Relaxed point defects in TaAsGe (Pnma)

Each is one defect in a periodic cell, named by the atoms that it adds and removes. Nearby atoms may have rearranged, and its site needn't be the most stable one. Unless it was free, the lattice is the bulk crystal's, which may come from another functional.

One interstitial H atom (As16Ge16HTa16), relaxed in r2SCAN with the lattice free:
49
Lattice="6.6112 7.1234 0.0152 -6.6112 7.1234 -0.0152 -6.5914 0 8.6925" pbc="T T T"
H 4.031 4.437 0.011
Ge 0.821 4.437 0.35
Ge -5.807 7.986 0.342
Ge 0.804 8.012 0.358
Ge 0.827 11.56 0.363
As -3.808 6.218 1.193
As 2.81 6.218 1.224
As -3.801 9.779 1.209
As 2.803 9.779 1.208
Ta -1.72 0.863 1.445
Ta -1.709 4.437 1.43
Ta -1.72 8.011 1.445
Ta -1.641 11.56 1.568
Ta -5.005 4.437 2.899
Ta 1.606 4.437 2.914
Ta -5.019 8.007 2.89
Ta 1.592 7.99 2.905
As -0.493 2.659 3.136
As -0.493 6.215 3.136
As -7.093 6.241 3.166
As -0.481 9.756 3.182
Ge -2.484 0.87 3.989
Ge -2.471 4.437 3.966
Ge -2.484 8.003 3.989
Ge -2.488 11.56 4.033
Ge -4.098 2.65 4.677
Ge -4.098 6.224 4.677
Ge -4.092 9.782 4.705
Ge -4.092 13.339 4.705
As -6.11 4.437 5.515
As -6.065 8.008 5.536
As -6.073 11.56 5.54
As 0.546 7.989 5.551
Ta -8.171 6.227 5.787
Ta -1.547 6.229 5.775
Ta -8.158 9.769 5.76
Ta -1.56 9.771 5.802
As -2.958 4.437 7.095
Ta -4.893 2.646 7.216
Ta -4.893 6.228 7.216
Ta -4.849 9.776 7.249
Ta -4.849 13.344 7.249
As -9.376 4.437 7.483
As -9.38 7.997 7.481
As -2.769 8 7.497
Ge -7.391 2.654 8.334
Ge -7.391 6.22 8.334
Ge -0.776 6.195 8.349
Ge -7.388 9.802 8.334
